Relaxed surfaces of AgGaS2 (I-42d)

Miller indices refer to the conventional cell with roughly a = 5.7 Å, c = 10.3 Å. A slab's termination, or an adsorbate's site, needn't be the most stable one. Unless it was free, the lattice is the bulk crystal's, which may come from another functional.

A (110) slab (4 Ag, 4 Ga and 8 S atoms), relaxed in r2SCAN+rVV10 with the first 8 atoms held:
16
Lattice="6.5616 0 0 -1.5493 6.3761 0 0 0 20.7926" pbc="T T F"
S 0.335 2.513 9.228
Ag 0 0 9.383
Ga 2.506 3.188 9.383
S 2.65 5.457 9.537
S 3.424 2.269 11.255
Ga 3.281 0 11.41
Ag -0.775 3.188 11.41
S -0.44 5.701 11.565
S -0.818 5.604 6.981
S 3.573 2.607 7.475
Ag 2.797 0.204 7.796
Ga 5.52 3.664 7.869
Ga 6.295 0.476 12.924
Ag 2.023 3.392 12.996
S 2.799 5.795 13.318
S -0.043 2.416 13.811

A (110) slab with C added as an adsorbate (4 Ag, 1 C, 4 Ga and 8 S atoms), relaxed in r2SCAN+rVV10 with the first 8 atoms held:
17
Lattice="6.5616 0 0 -1.5493 6.3761 0 0 0 20.7926" pbc="T T F"
S -0.818 5.604 5.731
S 3.573 2.607 6.225
Ag 2.797 0.204 6.546
Ga 5.52 3.664 6.619
S 0.335 2.513 7.978
Ag 0 0 8.133
Ga 2.506 3.188 8.133
S 2.65 5.457 8.287
S 3.376 2.249 10.045
Ga 1.728 6.304 10.206
Ag 5.892 2.742 10.335
S -0.42 5.503 10.261
Ag 2.007 3.328 11.821
Ga -0.001 0.149 11.943
S 2.847 5.74 12.099
C 0.126 2.078 12.237
S 0.226 3.09 13.534

A (110) slab with C added as an adsorbate (4 Ag, 1 C, 4 Ga and 8 S atoms), relaxed in r2SCAN+rVV10 with the first 8 atoms held:
17
Lattice="6.5616 0 0 -1.5493 6.3761 0 0 0 20.7926" pbc="T T F"
S -0.818 5.604 5.731
S 3.573 2.607 6.225
Ag 2.797 0.204 6.546
Ga 5.52 3.664 6.619
S 0.335 2.513 7.978
Ag 0 0 8.133
Ga 2.506 3.188 8.133
S 2.65 5.457 8.287
S 3.454 2.217 9.973
Ga 1.634 6.247 10.135
S -0.611 5.572 10.277
Ag -0.59 2.91 10.458
Ag 2.066 3.143 11.79
C 1.601 6.069 12.139
Ga 1.28 0.44 12.188
S 0.017 2.081 12.795
S 2.415 5.177 13.234

A (110) slab with C added as an adsorbate (4 Ag, 1 C, 4 Ga and 8 S atoms), relaxed in r2SCAN+rVV10 with the first 8 atoms held:
17
Lattice="6.5616 0 0 -1.5493 6.3761 0 0 0 20.7926" pbc="T T F"
S -0.818 5.604 5.731
S 3.573 2.607 6.225
Ag 2.797 0.204 6.546
Ga 5.52 3.664 6.619
S 0.335 2.513 7.978
Ag 0 0 8.133
Ga 2.506 3.188 8.133
S 2.65 5.457 8.287
S 3.333 2.276 10.083
Ag 5.699 3.191 10.172
S -0.372 5.762 10.26
Ga 1.898 6.337 10.264
Ag 1.576 3.386 11.659
C 2.575 5.235 11.78
Ga 0.148 0.332 11.989
S -0.349 2.309 12.601
S 3.813 5.081 12.841

A (110) slab with C added as an adsorbate (4 Ag, 1 C, 4 Ga and 8 S atoms), relaxed in r2SCAN+rVV10 with the first 8 atoms held:
17
Lattice="6.5616 0 0 -1.5493 6.3761 0 0 0 20.7926" pbc="T T F"
S -0.818 5.604 5.731
S 3.573 2.607 6.225
Ag 2.797 0.204 6.546
Ga 5.52 3.664 6.619
S 0.335 2.513 7.978
Ag 0 0 8.133
Ga 2.506 3.188 8.133
S 2.65 5.457 8.287
S 3.472 2.284 9.999
S -1.004 4.924 9.963
Ga 3.355 0.005 10.356
Ag -0.478 2.533 10.385
C -0.1 5.991 10.836
Ag 2.345 3.578 11.899
Ga 0.158 0.49 12.061
S 3.062 5.962 12.231
S 0.246 2.56 12.753

A (110) slab with C added as an adsorbate (4 Ag, 1 C, 4 Ga and 8 S atoms, net moment 2 μB), relaxed in r2SCAN+rVV10 with the first 8 atoms held:
17
Lattice="6.5616 0 0 -1.5493 6.3761 0 0 0 20.7926" pbc="T T F"
S -0.818 5.604 5.731
S 3.573 2.607 6.225
Ag 2.797 0.204 6.546
Ga 5.52 3.664 6.619
S 0.335 2.513 7.978
Ag 0 0 8.133
Ga 2.506 3.188 8.133
S 2.65 5.457 8.287
S 3.458 2.209 9.959
S -0.478 5.309 10.127
Ga 1.53 6.333 10.086
Ag -0.563 2.636 10.461
Ga -1.513 6.283 11.865
Ag 2.403 3.31 12.011
C 3.471 5.22 12.227
S 2.028 6.098 12.378
S 0.406 1.914 12.622

A (110) slab (4 Ag, 4 Ga and 8 S atoms), relaxed in r2SCAN+rVV10 with the first 8 atoms held:
16
Lattice="6.5616 0 0 -1.5493 6.3761 0 0 0 20.7926" pbc="T T F"
S -0.818 5.604 5.731
S 3.573 2.607 6.225
Ag 2.797 0.204 6.546
Ga 5.52 3.664 6.619
S 0.335 2.513 7.978
Ag 0 0 8.133
Ga 2.506 3.188 8.133
S 2.65 5.457 8.287
S 3.491 2.25 9.971
Ga 1.716 6.354 10.178
S -0.45 5.585 10.302
Ag -0.593 2.954 10.414
Ga 6.327 0.363 11.697
Ag 2.11 3.321 11.76
S 2.786 5.762 12.085
S 0.14 2.227 12.718
